Relaxed structures from a DFT study of the hcp Ru(0001) / one sheet of graphene / fcc Rh(111) junction

They can include metastable forms and reference structures, such as a clean host or a free molecule. Learned potentials proposed many of the starting structures, and made any amorphous part.

The stack (C32Rh65Ru65), relaxed in r2SCAN+rVV10 under constraints:
162
Lattice="9.7386 0 0 -4.8693 8.4339 0 0 0 36" pbc="T T F"
Ru 5.618 0.216 6.5
Ru 2.997 0.865 6.5
Ru 0.375 1.514 6.5
Ru 7.491 2.163 6.5
Ru 4.869 2.811 6.5
Ru 2.247 3.46 6.5
Ru -0.375 4.109 6.5
Ru 6.742 4.758 6.5
Ru 4.12 5.406 6.5
Ru 1.498 6.055 6.5
Ru -1.124 6.704 6.5
Ru -3.746 7.353 6.5
Ru 3.371 8.001 6.5
Ru 0 0 8.624
Ru 7.117 0.649 8.624
Ru 4.495 1.298 8.624
Ru 1.873 1.946 8.624
Ru -0.749 2.595 8.624
Ru 6.368 3.244 8.624
Ru 3.746 3.893 8.624
Ru 1.124 4.541 8.624
Ru -1.498 5.19 8.624
Ru 5.618 5.839 8.624
Ru 2.996 6.488 8.624
Ru 0.375 7.136 8.624
Ru -2.247 7.785 8.624
Ru 5.615 0.213 10.746
Ru 2.995 0.859 10.744
Ru 0.37 1.513 10.745
Ru 7.484 2.164 10.743
Ru 2.242 3.458 10.743
Ru 1.495 6.053 10.746
Ru -3.748 7.355 10.741
Ru 3.367 8 10.749
Ru 4.87 2.811 10.752
Ru -0.377 4.112 10.758
Ru 6.743 4.76 10.751
Ru 4.119 5.41 10.756
Ru -1.128 6.701 10.756
Ru -0.007 0.01 12.881
Ru 7.115 0.648 12.899
Ru 4.498 1.297 12.881
Ru 1.878 1.938 12.879
Ru -0.756 2.592 12.88
Ru 6.371 3.245 12.903
Ru 3.75 3.879 12.861
Ru 1.124 4.537 12.888
Ru -1.49 5.184 12.893
Ru 5.629 5.848 12.869
Ru 2.981 6.503 12.872
Ru 0.364 7.14 12.902
Ru -2.24 7.785 12.901
Ru 5.625 0.248 14.919
Ru 3.019 0.866 14.91
Ru 0.359 1.519 14.908
Ru 7.496 2.138 14.92
Ru 2.251 3.432 14.923
Ru 4.13 5.403 14.901
Ru 1.461 6.068 14.942
Ru -3.742 7.397 14.931
Ru 4.88 2.835 15.001
Ru -0.338 4.05 15.015
Ru 6.79 4.761 14.961
Ru -1.124 6.777 15.026
Ru 3.376 8.003 15.004
C 2.341 5.043 17.019
C 4.766 5.037 17.013
C 3.562 5.773 17.013
C 5.99 5.766 17.023
C 2.334 3.601 17.109
C -2.545 5.026 17.148
C -0.1 5.037 17.105
C -1.314 5.786 17.103
C 1.135 5.79 17.134
C -3.748 7.209 17.123
C 3.515 7.23 17.145
C 4.807 3.582 17.154
C 3.575 2.888 17.253
C -0.12 3.638 17.335
C -1.297 7.184 17.344
C 4.752 7.916 17.256
C 1.134 2.973 17.618
C -2.552 7.847 17.635
C 7.184 3.699 17.716
C 1.144 7.108 17.727
C -0.107 0.815 17.826
C 2.332 0.812 17.878
C 1.121 1.575 17.872
C 3.564 1.568 17.852
C -1.313 3.001 17.877
C 5.945 3.018 17.875
C -0.101 7.812 17.886
C 2.379 7.798 17.865
C 4.77 0.824 17.979
C 7.205 0.822 18.022
C 5.991 1.558 18.021
C 8.429 1.552 17.971
Rh 1.302 2.556 19.873
Rh 5.805 3.792 19.942
Rh 2.449 7.047 19.93
Rh -2.773 8.276 19.882
Rh 9.224 0.568 19.973
Rh 3.887 1.855 20.001
Rh -1.3 3.211 20.038
Rh -0.185 7.643 20.039
Rh 6.558 1.201 20.059
Rh 3.191 4.479 20.08
Rh 0.579 5.101 20.102
Rh -2.064 5.74 20.101
Rh 5.067 6.365 20.081
Rh 3.564 0.334 22.187
Rh 0.947 0.993 22.161
Rh 8.062 1.636 22.206
Rh 5.428 2.28 22.199
Rh 2.811 2.917 22.167
Rh 0.2 3.573 22.186
Rh -2.438 4.225 22.204
Rh 4.699 4.869 22.185
Rh 2.073 5.536 22.205
Rh -0.556 6.182 22.218
Rh -3.182 6.848 22.19
Rh 3.929 7.49 22.164
Rh 1.322 8.122 22.217
Rh 7.692 0.12 24.369
Rh 5.059 0.772 24.369
Rh 2.437 1.419 24.356
Rh -0.177 2.072 24.363
Rh 6.929 2.725 24.368
Rh 4.3 3.375 24.369
Rh 1.685 4.004 24.38
Rh -0.937 4.66 24.384
Rh 6.169 5.31 24.377
Rh 3.552 5.959 24.371
Rh 0.94 6.596 24.373
Rh -1.69 7.25 24.365
Rh -4.305 7.905 24.36
Rh 9.178 0.552 26.527
Rh 6.556 1.201 26.527
Rh 3.934 1.85 26.527
Rh 1.312 2.498 26.527
Rh -1.31 3.147 26.527
Rh 5.807 3.796 26.527
Rh 3.185 4.445 26.527
Rh 0.563 5.093 26.527
Rh -2.059 5.742 26.527
Rh 5.058 6.391 26.527
Rh 2.436 7.04 26.527
Rh -0.186 7.688 26.527
Rh -2.808 8.337 26.527
Rh 3.559 0.336 28.704
Rh 0.938 0.985 28.704
Rh 8.054 1.633 28.704
Rh 5.432 2.282 28.704
Rh 2.81 2.931 28.704
Rh 0.188 3.58 28.704
Rh -2.434 4.228 28.704
Rh 4.683 4.877 28.704
Rh 2.061 5.526 28.704
Rh -0.561 6.175 28.704
Rh -3.183 6.823 28.704
Rh 3.934 7.472 28.704
Rh 1.312 8.121 28.704

The stack (C32Rh65Ru65), relaxed in r2SCAN+rVV10 under constraints:
162
Lattice="9.7386 0 0 -4.8693 8.4339 0 0 0 36" pbc="T T F"
Ru 5.618 0.216 6.5
Ru 2.997 0.865 6.5
Ru 0.375 1.514 6.5
Ru 7.491 2.163 6.5
Ru 4.869 2.811 6.5
Ru 2.247 3.46 6.5
Ru -0.375 4.109 6.5
Ru 6.742 4.758 6.5
Ru 4.12 5.406 6.5
Ru 1.498 6.055 6.5
Ru -1.124 6.704 6.5
Ru -3.746 7.353 6.5
Ru 3.371 8.001 6.5
Ru 0 0 8.624
Ru 7.117 0.649 8.624
Ru 4.495 1.298 8.624
Ru 1.873 1.946 8.624
Ru -0.749 2.595 8.624
Ru 6.368 3.244 8.624
Ru 3.746 3.893 8.624
Ru 1.124 4.541 8.624
Ru -1.498 5.19 8.624
Ru 5.618 5.839 8.624
Ru 2.996 6.488 8.624
Ru 0.375 7.136 8.624
Ru -2.247 7.785 8.624
Ru 2.997 0.865 10.744
Ru 0.37 1.513 10.747
Ru 4.866 2.809 10.747
Ru 2.245 3.465 10.747
Ru -0.373 4.11 10.744
Ru 6.738 4.757 10.74
Ru -3.753 7.354 10.746
Ru 5.622 0.215 10.75
Ru 7.493 2.155 10.754
Ru 4.11 5.408 10.758
Ru 1.496 6.063 10.757
Ru -1.124 6.71 10.752
Ru 3.364 7.998 10.751
Ru -1.49 5.193 12.848
Ru 7.12 0.642 12.911
Ru 4.501 1.293 12.895
Ru 1.874 1.947 12.891
Ru -0.74 2.593 12.877
Ru 6.367 3.225 12.858
Ru 3.74 3.882 12.884
Ru 1.131 4.552 12.898
Ru 5.601 5.842 12.861
Ru 2.994 6.491 12.919
Ru 0.37 7.139 12.895
Ru -2.261 7.797 12.87
Ru 4.858 8.43 12.899
Ru 6.743 4.751 14.832
Ru 2.965 0.892 14.913
Ru 0.412 1.526 14.919
Ru 2.241 3.425 14.918
Ru -0.352 4.14 14.938
Ru 5.594 0.192 14.962
Ru 7.523 2.138 14.991
Ru 4.903 2.768 14.964
Ru 4.098 5.388 14.992
Ru 1.533 6.06 15.001
Ru -1.143 6.732 14.961
Ru -3.793 7.343 14.96
Ru 3.369 8.04 14.975
C 6.777 4.729 16.946
C -1.717 4.009 17.02
C 5.531 4.012 17.037
C -2.956 6.164 17.031
C -0.478 4.689 17.108
C -0.51 6.134 17.055
C 6.785 1.913 17.208
C 5.518 2.601 17.167
C 8.011 2.597 17.21
C 4.313 4.733 17.214
C 4.34 6.138 17.214
C 0.72 6.844 17.169
C -1.719 6.864 17.163
C 5.57 6.887 17.17
C 0.695 8.278 17.238
C 1.92 6.115 17.292
C 3.155 8.244 17.322
C 6.796 0.524 17.578
C 3.14 6.827 17.613
C 4.375 0.498 17.733
C 0.667 4.052 17.734
C 9.211 0.499 17.766
C -0.563 1.94 17.776
C 4.38 1.92 17.758
C 3.167 4.06 17.806
C 1.893 4.754 17.772
C -4.177 8.215 17.751
C -1.725 8.189 17.753
C 1.929 0.471 17.929
C 0.664 2.633 17.91
C 3.157 2.643 17.932
C 1.914 1.918 18.049
Rh 1.099 4.609 19.839
Rh 7.076 0.658 19.891
Rh 4.557 1.314 19.861
Rh -0.757 2.561 19.917
Rh 3.725 3.945 19.93
Rh 3.019 6.542 19.889
Rh -2.192 7.815 19.896
Rh 4.86 8.405 19.869
Rh 6.385 3.293 20.031
Rh -1.518 5.204 20.032
Rh 5.647 5.834 20.031
Rh 0.385 7.141 20.034
Rh 1.88 1.966 20.123
Rh 5.628 0.24 22.129
Rh 7.513 2.168 22.118
Rh 4.871 2.82 22.125
Rh -0.357 4.118 22.118
Rh 4.11 5.417 22.12
Rh 1.512 6.068 22.114
Rh -1.122 6.736 22.137
Rh -3.74 7.378 22.126
Rh 3.378 8.021 22.096
Rh 3.016 0.886 22.163
Rh 0.372 1.517 22.16
Rh 2.246 3.494 22.165
Rh 6.746 4.774 22.151
Rh 1.504 0.441 24.313
Rh 8.612 1.093 24.306
Rh 6.002 1.739 24.308
Rh 3.388 2.403 24.314
Rh 0.747 3.051 24.313
Rh -1.873 3.692 24.311
Rh 5.256 4.351 24.313
Rh 2.631 5.008 24.308
Rh 0.014 5.641 24.316
Rh -2.606 6.283 24.309
Rh 4.498 6.941 24.309
Rh 1.883 7.587 24.317
Rh -0.731 8.228 24.312
Rh 0.007 0.019 26.468
Rh 7.124 0.668 26.468
Rh 4.502 1.317 26.468
Rh 1.88 1.965 26.468
Rh -0.742 2.614 26.468
Rh 6.375 3.263 26.468
Rh 3.753 3.912 26.468
Rh 1.131 4.56 26.468
Rh -1.491 5.209 26.468
Rh 5.626 5.858 26.468
Rh 3.004 6.507 26.468
Rh 0.382 7.156 26.468
Rh -2.24 7.804 26.468
Rh 5.626 0.235 28.646
Rh 3.004 0.884 28.646
Rh 0.382 1.533 28.646
Rh 7.499 2.182 28.646
Rh 4.877 2.83 28.646
Rh 2.255 3.479 28.646
Rh -0.367 4.128 28.646
Rh 6.75 4.777 28.646
Rh 4.128 5.425 28.646
Rh 1.506 6.074 28.646
Rh -1.116 6.723 28.646
Rh -3.738 7.372 28.646
Rh 3.379 8.021 28.646

The stack (C32Rh65Ru65), relaxed in r2SCAN+rVV10 under constraints:
162
Lattice="9.7386 0 0 -4.8693 8.4339 0 0 0 36" pbc="T T F"
Ru 5.618 0.216 6.5
Ru 2.997 0.865 6.5
Ru 0.375 1.514 6.5
Ru 7.491 2.163 6.5
Ru 4.869 2.811 6.5
Ru 2.247 3.46 6.5
Ru -0.375 4.109 6.5
Ru 6.742 4.758 6.5
Ru 4.12 5.406 6.5
Ru 1.498 6.055 6.5
Ru -1.124 6.704 6.5
Ru -3.746 7.353 6.5
Ru 3.371 8.001 6.5
Ru 0 0 8.624
Ru 7.117 0.649 8.624
Ru 4.495 1.298 8.624
Ru 1.873 1.946 8.624
Ru -0.749 2.595 8.624
Ru 6.368 3.244 8.624
Ru 3.746 3.893 8.624
Ru 1.124 4.541 8.624
Ru -1.498 5.19 8.624
Ru 5.618 5.839 8.624
Ru 2.996 6.488 8.624
Ru 0.375 7.136 8.624
Ru -2.247 7.785 8.624
Ru 0.37 1.513 10.739
Ru 2.245 3.46 10.741
Ru -0.374 4.112 10.74
Ru 6.745 4.754 10.744
Ru 4.11 5.404 10.748
Ru -3.749 7.358 10.743
Ru 5.616 0.218 10.754
Ru 2.997 0.869 10.758
Ru 7.491 2.157 10.759
Ru 4.871 2.805 10.75
Ru 1.493 6.057 10.755
Ru -1.122 6.714 10.754
Ru 3.36 7.999 10.756
Ru 5.61 5.841 12.838
Ru 9.718 0.011 12.876
Ru 7.108 0.647 12.922
Ru 4.491 1.296 12.924
Ru 1.869 1.953 12.89
Ru -0.739 2.598 12.884
Ru 6.37 3.226 12.873
Ru 3.738 3.872 12.876
Ru 1.117 4.541 12.898
Ru -1.479 5.198 12.865
Ru 2.982 6.484 12.889
Ru 0.379 7.139 12.918
Ru -2.246 7.802 12.878
Ru 0.374 1.532 14.909
Ru 2.236 3.445 14.923
Ru -0.378 4.12 14.946
Ru 6.766 4.777 14.858
Ru 4.126 5.365 14.915
Ru -1.137 6.751 14.941
Ru -3.784 7.364 14.885
Ru 5.61 0.205 14.97
Ru 2.953 0.867 15.024
Ru 7.514 2.171 14.995
Ru 4.908 2.799 14.958
Ru 1.515 6.032 14.997
Ru 3.345 8.008 14.988
C 5.652 4.322 17.018
C -2.843 5.022 16.988
C -2.843 6.459 16.988
C 4.431 6.454 17.008
C -4.067 7.188 17.037
C 4.408 5.038 17.082
C -1.607 7.159 17.135
C 3.197 7.164 17.14
C 3.224 0.177 17.237
C 6.909 2.208 17.183
C 5.642 2.908 17.166
C 1.955 6.418 17.24
C 5.656 0.127 17.253
C -1.603 2.911 17.302
C -1.608 4.334 17.28
C 8.096 0.105 17.437
C 2.015 0.852 17.485
C 0.804 0.094 17.589
C 4.446 0.826 17.626
C 6.877 0.828 17.625
C 3.25 4.367 17.64
C 1.989 5.041 17.563
C 4.486 2.24 17.692
C -0.463 6.479 17.659
C 0.785 7.161 17.654
C -0.422 0.77 17.797
C -0.496 5.052 17.802
C -0.464 2.228 17.891
C 3.269 2.971 17.891
C 2.025 2.214 17.967
C 0.78 2.932 18.01
C 0.787 4.37 17.968
Rh 0.089 0.01 19.805
Rh 4.56 1.313 19.819
Rh 3.748 3.955 19.848
Rh 0.413 7.155 19.844
Rh 7.13 0.672 19.874
Rh -1.445 5.174 19.909
Rh -0.725 2.571 19.997
Rh 6.409 3.282 20.031
Rh 1.156 4.585 20.047
Rh 5.673 5.853 20.033
Rh 3.056 6.524 20.037
Rh -2.196 7.782 20.043
Rh 1.937 1.955 20.062
Rh 5.66 0.238 22.077
Rh 3.058 0.888 22.142
Rh 7.537 2.17 22.13
Rh 4.905 2.831 22.113
Rh 6.799 4.773 22.134
Rh 4.157 5.417 22.133
Rh 1.54 6.09 22.147
Rh -1.07 6.719 22.127
Rh -3.705 7.381 22.132
Rh 3.422 8.033 22.107
Rh 0.42 1.521 22.161
Rh 2.299 3.485 22.173
Rh -0.33 4.122 22.16
Rh 1.55 0.441 24.314
Rh 8.649 1.094 24.307
Rh 6.036 1.745 24.309
Rh 3.431 2.394 24.311
Rh 0.792 3.047 24.32
Rh -1.838 3.695 24.311
Rh 5.287 4.35 24.313
Rh 2.675 5.005 24.317
Rh 0.046 5.655 24.31
Rh -2.574 6.283 24.319
Rh 4.546 6.948 24.315
Rh 1.919 7.597 24.313
Rh -0.695 8.235 24.306
Rh 0.047 0.021 26.47
Rh 7.163 0.67 26.47
Rh 4.541 1.318 26.47
Rh 1.919 1.967 26.47
Rh -0.703 2.616 26.47
Rh 6.414 3.265 26.47
Rh 3.792 3.913 26.47
Rh 1.17 4.562 26.47
Rh -1.452 5.211 26.47
Rh 5.665 5.86 26.47
Rh 3.043 6.508 26.47
Rh 0.421 7.157 26.47
Rh -2.201 7.806 26.47
Rh 5.665 0.237 28.647
Rh 3.043 0.886 28.647
Rh 0.421 1.535 28.647
Rh 7.538 2.183 28.647
Rh 4.916 2.832 28.647
Rh 2.294 3.481 28.647
Rh -0.328 4.13 28.647
Rh 6.789 4.778 28.647
Rh 4.167 5.427 28.647
Rh 1.545 6.076 28.647
Rh -1.077 6.725 28.647
Rh -3.699 7.373 28.647
Rh 3.418 8.022 28.647

The stack (C32Rh65Ru65), relaxed in r2SCAN+rVV10 under constraints:
162
Lattice="9.7386 0 0 -4.8693 8.4339 0 0 0 36" pbc="T T F"
Ru 5.618 0.216 6.5
Ru 2.997 0.865 6.5
Ru 0.375 1.514 6.5
Ru 7.491 2.163 6.5
Ru 4.869 2.811 6.5
Ru 2.247 3.46 6.5
Ru -0.375 4.109 6.5
Ru 6.742 4.758 6.5
Ru 4.12 5.406 6.5
Ru 1.498 6.055 6.5
Ru -1.124 6.704 6.5
Ru -3.746 7.353 6.5
Ru 3.371 8.001 6.5
Ru 0 0 8.624
Ru 7.117 0.649 8.624
Ru 4.495 1.298 8.624
Ru 1.873 1.946 8.624
Ru -0.749 2.595 8.624
Ru 6.368 3.244 8.624
Ru 3.746 3.893 8.624
Ru 1.124 4.541 8.624
Ru -1.498 5.19 8.624
Ru 5.618 5.839 8.624
Ru 2.996 6.488 8.624
Ru 0.375 7.136 8.624
Ru -2.247 7.785 8.624
Ru 2.997 0.861 10.745
Ru 0.368 1.517 10.74
Ru 7.492 2.167 10.748
Ru 4.873 2.807 10.746
Ru 2.238 3.459 10.749
Ru 4.118 5.412 10.739
Ru 3.364 8.002 10.741
Ru 5.62 0.21 10.757
Ru -0.379 4.111 10.751
Ru 6.746 4.765 10.754
Ru 1.49 6.051 10.758
Ru -1.125 6.704 10.752
Ru -3.747 7.357 10.757
Ru 3.736 3.896 12.84
Ru 9.731 0.01 12.885
Ru 7.125 0.656 12.887
Ru 4.493 1.272 12.874
Ru 1.867 1.928 12.879
Ru -0.753 2.602 12.903
Ru 6.387 3.247 12.871
Ru 1.114 4.532 12.891
Ru -1.485 5.195 12.916
Ru 5.625 5.857 12.869
Ru 2.979 6.5 12.876
Ru 0.367 7.137 12.919
Ru -2.256 7.784 12.906
Ru 2.984 0.858 14.911
Ru 0.373 1.509 14.921
Ru 4.882 2.809 14.859
Ru 2.291 3.412 14.947
Ru 6.743 4.803 14.929
Ru 4.099 5.417 14.865
Ru 3.373 8.024 14.905
Ru 5.611 0.223 15.001
Ru 7.461 2.178 14.988
Ru -0.339 4.093 14.999
Ru 1.497 6.086 14.993
Ru -1.113 6.704 14.973
Ru -3.787 7.367 15.051
C 5.182 4.485 16.948
C 5.18 3.049 16.976
C 2.706 4.462 16.991
C 3.948 5.206 17.005
C 1.47 5.176 17.089
C 6.418 5.186 17.102
C 5.185 0.254 17.231
C 6.439 0.936 17.22
C 6.454 2.366 17.161
C 2.704 3.054 17.162
C 0.229 4.44 17.248
C -3.359 6.645 17.172
C -0.928 6.592 17.237
C 3.962 2.37 17.255
C 1.511 6.569 17.308
C 5.165 7.322 17.397
C 3.956 6.549 17.539
C -2.135 7.307 17.537
C 0.269 3.068 17.595
C -0.94 5.191 17.635
C 0.301 7.283 17.61
C 4.019 1.004 17.671
C 1.531 2.397 17.706
C -2.191 4.514 17.699
C 2.727 7.223 17.73
C 7.563 0.249 17.825
C 2.775 0.261 17.813
C 7.515 3.078 17.814
C 0.302 0.233 17.94
C 1.544 0.992 17.932
C 8.8 0.952 17.988
C -0.939 2.395 17.981
Rh 3.161 6.476 19.741
Rh 4.563 1.323 19.829
Rh -1.399 5.182 19.782
Rh 0.47 7.131 19.844
Rh -2.123 7.761 19.815
Rh 7.214 0.602 19.934
Rh 1.931 2.003 19.867
Rh 6.501 3.211 19.89
Rh 3.867 3.901 20.009
Rh 1.247 4.571 20.011
Rh 5.739 5.809 20.019
Rh -4.741 8.415 20.031
Rh -0.648 2.611 20.051
Rh 5.716 0.216 22.061
Rh 3.113 0.867 22.079
Rh 7.587 2.154 22.137
Rh 4.989 2.794 22.094
Rh 2.353 3.462 22.119
Rh -0.258 4.135 22.136
Rh 6.857 4.751 22.106
Rh 4.23 5.409 22.108
Rh 1.618 6.065 22.083
Rh -1.01 6.704 22.053
Rh -3.613 7.348 22.119
Rh 3.468 7.988 22.131
Rh 0.502 1.514 22.164
Rh 7.223 0.645 24.294
Rh 4.607 1.297 24.285
Rh 1.993 1.945 24.295
Rh -0.638 2.6 24.303
Rh 6.481 3.245 24.294
Rh 3.861 3.891 24.302
Rh 1.241 4.544 24.306
Rh -1.388 5.199 24.284
Rh 5.732 5.837 24.302
Rh 3.11 6.482 24.287
Rh 0.49 7.135 24.284
Rh -2.127 7.787 24.284
Rh -4.757 8.428 24.303
Rh 1.612 0.431 26.441
Rh 8.729 1.08 26.441
Rh 6.107 1.728 26.441
Rh 3.485 2.377 26.441
Rh 0.863 3.026 26.441
Rh -1.759 3.675 26.441
Rh 5.358 4.323 26.441
Rh 2.736 4.972 26.441
Rh 0.114 5.621 26.441
Rh -2.508 6.27 26.441
Rh 4.609 6.918 26.441
Rh 1.987 7.567 26.441
Rh -0.635 8.216 26.441
Rh 5.732 0.214 28.618
Rh 3.11 0.863 28.618
Rh 0.488 1.512 28.618
Rh 7.605 2.161 28.618
Rh 4.983 2.81 28.618
Rh 2.361 3.458 28.618
Rh -0.261 4.107 28.618
Rh 6.856 4.756 28.618
Rh 4.234 5.405 28.618
Rh 1.612 6.053 28.618
Rh -1.01 6.702 28.618
Rh -3.632 7.351 28.618
Rh 3.485 8 28.618

The stack (C32Rh64Ru65), relaxed in r2SCAN+rVV10 under constraints:
161
Lattice="9.7386 0 0 -4.8693 8.4339 0 0 0 36" pbc="T T F"
Ru 5.618 0.216 6.5
Ru 2.997 0.865 6.5
Ru 0.375 1.514 6.5
Ru 7.491 2.163 6.5
Ru 4.869 2.811 6.5
Ru 2.247 3.46 6.5
Ru -0.375 4.109 6.5
Ru 6.742 4.758 6.5
Ru 4.12 5.406 6.5
Ru 1.498 6.055 6.5
Ru -1.124 6.704 6.5
Ru -3.746 7.353 6.5
Ru 3.371 8.001 6.5
Ru 0 0 8.624
Ru 7.117 0.649 8.624
Ru 4.495 1.298 8.624
Ru 1.873 1.946 8.624
Ru -0.749 2.595 8.624
Ru 6.368 3.244 8.624
Ru 3.746 3.893 8.624
Ru 1.124 4.541 8.624
Ru -1.498 5.19 8.624
Ru 5.618 5.839 8.624
Ru 2.996 6.488 8.624
Ru 0.375 7.136 8.624
Ru -2.247 7.785 8.624
Ru 5.619 0.215 10.747
Ru 2.991 0.863 10.744
Ru 7.487 2.159 10.744
Ru 4.866 2.815 10.747
Ru 2.248 3.465 10.746
Ru -0.377 4.111 10.74
Ru -1.128 6.706 10.746
Ru 0.376 1.51 10.752
Ru 6.731 4.758 10.756
Ru 4.116 5.412 10.751
Ru 1.5 6.062 10.758
Ru -3.752 7.349 10.75
Ru 3.375 7.998 10.756
Ru -0.754 2.583 12.85
Ru 0.001 0.001 12.895
Ru 7.118 0.636 12.899
Ru 4.491 1.295 12.889
Ru 1.886 1.95 12.873
Ru 6.357 3.234 12.878
Ru 3.743 3.9 12.899
Ru 1.132 4.552 12.862
Ru -1.518 5.198 12.858
Ru 5.608 5.837 12.908
Ru 2.997 6.486 12.917
Ru 0.364 7.145 12.884
Ru -2.257 7.78 12.896
Ru -0.386 4.11 14.83
Ru 5.587 0.241 14.917
Ru 3.033 0.876 14.914
Ru 7.502 2.127 14.941
Ru 4.854 2.774 14.916
Ru 0.403 1.514 14.967
Ru 2.255 3.505 14.961
Ru 6.701 4.743 14.993
Ru 4.152 5.388 14.972
Ru 1.491 6.082 14.994
Ru -1.181 6.695 14.965
Ru -3.759 7.387 14.961
Ru 3.35 7.969 14.997
C -0.42 4.097 16.942
C -1.667 3.378 17.025
C 0.822 3.373 17.036
C -0.419 5.536 17.039
C -0.427 1.273 17.061
C 8.039 1.965 17.118
C 0.813 1.953 17.177
C 2.054 4.059 17.175
C 6.853 4.089 17.216
C -2.863 5.496 17.199
C 2.017 5.502 17.207
C 0.812 6.232 17.22
C -1.633 6.255 17.171
C -4.043 7.592 17.228
C 4.44 8.287 17.168
C 4.434 5.472 17.295
C 3.205 7.611 17.275
C 3.216 6.198 17.594
C 5.665 6.182 17.556
C 6.912 1.291 17.749
C -2.882 8.294 17.739
C 1.961 1.297 17.786
C 3.211 3.402 17.759
C 5.704 3.412 17.801
C 4.44 4.101 17.759
C -1.653 7.582 17.767
C 0.803 7.559 17.827
C 2.039 8.313 17.768
C 4.447 1.278 18.004
C 3.204 1.985 17.965
C 5.681 1.994 17.956
C -0.42 8.289 17.968
Rh 7.189 0.626 19.833
Rh 3.018 6.447 19.848
Rh 1.869 1.891 19.888
Rh 6.322 3.243 19.898
Rh 3.715 3.93 19.855
Rh 5.629 5.862 19.854
Rh 0.409 7.136 19.916
Rh -2.281 7.72 19.851
Rh -0.748 2.603 19.975
Rh 1.097 4.513 19.973
Rh -1.477 5.157 19.972
Rh 4.865 8.417 19.983
Rh 5.602 0.221 22.05
Rh 3.024 0.854 22.048
Rh 4.857 2.772 22.048
Rh 4.118 5.387 22.047
Rh 0.394 1.497 22.076
Rh 7.462 2.134 22.062
Rh 2.271 3.431 22.071
Rh -0.375 4.097 22.085
Rh 6.721 4.727 22.058
Rh 1.496 6.061 22.063
Rh -1.128 6.714 22.069
Rh -3.739 7.329 22.076
Rh 3.366 7.984 22.06
Rh 1.49 0.415 24.242
Rh 5.992 1.719 24.235
Rh 3.369 2.363 24.236
Rh 0.74 3.009 24.243
Rh -1.874 3.669 24.244
Rh 5.242 4.317 24.235
Rh 2.626 4.958 24.246
Rh 0.003 5.603 24.246
Rh -2.628 6.262 24.247
Rh 1.879 7.55 24.234
Rh -0.747 8.202 24.235
Rh 8.608 1.063 24.252
Rh 4.493 6.904 24.252
Rh 7.115 0.635 26.398
Rh 4.493 1.284 26.398
Rh 1.871 1.933 26.398
Rh -0.751 2.582 26.398
Rh 6.366 3.23 26.398
Rh 3.744 3.879 26.398
Rh 1.122 4.528 26.398
Rh -1.5 5.177 26.398
Rh 5.617 5.825 26.398
Rh 2.995 6.474 26.398
Rh 0.373 7.123 26.398
Rh -2.249 7.772 26.398
Rh 4.868 8.42 26.398
Rh 5.617 0.203 28.576
Rh 2.995 0.852 28.576
Rh 0.373 1.5 28.576
Rh 7.489 2.149 28.576
Rh 4.868 2.798 28.576
Rh 2.246 3.447 28.576
Rh -0.376 4.095 28.576
Rh 6.74 4.744 28.576
Rh 4.118 5.393 28.576
Rh 1.496 6.042 28.576
Rh -1.126 6.69 28.576
Rh -3.747 7.339 28.576
Rh 3.369 7.988 28.576
